Relaxed crystal structures

CuMg2AlS4 (I-42m), relaxed in r2SCAN:
{"group": "I-42m", "cell": {"a": 5.476, "c": 10.918}, "sites": [["Cu", "2a", 0, 0, 0], ["Mg", "4d", 0, 0.5, 0.25], ["Al", "2b", 0, 0, 0.5], ["S", "8i", 0.2436, 0.2436, 0.3848]]}

CuMg2AlTe4 (I-42m), relaxed in r2SCAN:
{"group": "I-42m", "cell": {"a": 6.232, "c": 12.561}, "sites": [["Cu", "2a", 0, 0, 0], ["Mg", "4d", 0, 0.5, 0.25], ["Al", "2b", 0, 0, 0.5], ["Te", "8i", 0.2513, 0.2513, 0.385]]}

Ca2CuAlSe4 (I-42m), relaxed in r2SCAN:
{"group": "I-42m", "cell": {"a": 5.977, "c": 12.46}, "sites": [["Cu", "2a", 0, 0, 0], ["Ca", "4d", 0, 0.5, 0.25], ["Al", "2b", 0, 0, 0.5], ["Se", "8i", 0.2427, 0.2427, 0.3979]]}
